Relaxed structures: Fm-3m LaSe(100) on Fm-3m InTe(100)

1 cell of LaSe(100) on 1 of InTe(100), with [01-1] along [011]; the film is strained by +1.9% and +1.9% in the plane and −0.4% along its normal. The learned potential PET-MAD placed the film on the substrate, for up to three pairs of terminations. DFT then relaxed up to 6 Å on each side of the interface, with the rest of the substrate held and the rest of the film rigid, and the same atoms of each slab alone.

The interface (4 In, 4 La, 4 Se and 4 Te atoms), relaxed in r2SCAN+rVV10:
16
Lattice="4.3823 0 0 0 4.3823 0 0 0 35.84" pbc="T T F"
Te 4.38 4.377 7.063
In 2.188 2.183 7.348
In 0.001 4.377 10.176
Te 2.191 2.188 10.36
In 2.167 2.186 13.553
Te 4.357 4.377 13.63
Te 2.162 2.181 16.625
In 4.354 4.373 16.625
La 4.353 2.182 19.162
Se 2.162 4.373 19.759
Se 4.354 2.183 22.491
La 2.162 4.374 22.686
Se 2.163 4.374 25.64
La 4.355 2.183 25.677
La 2.163 4.377 28.523
Se 4.355 2.186 28.801

The strained slab of Fm-3m LaSe(100) alone (4 La and 4 Se atoms), relaxed in r2SCAN+rVV10:
8
Lattice="4.3823 0 0 0 4.3823 0 0 0 22.4" pbc="T T F"
Se 2.175 0.005 6.527
La 4.367 2.197 6.84
La 2.175 0.004 9.667
Se 4.367 2.195 9.723
Se 2.175 0.003 12.683
La 4.367 2.194 12.72
La 2.175 0.006 15.566
Se 4.368 2.197 15.844
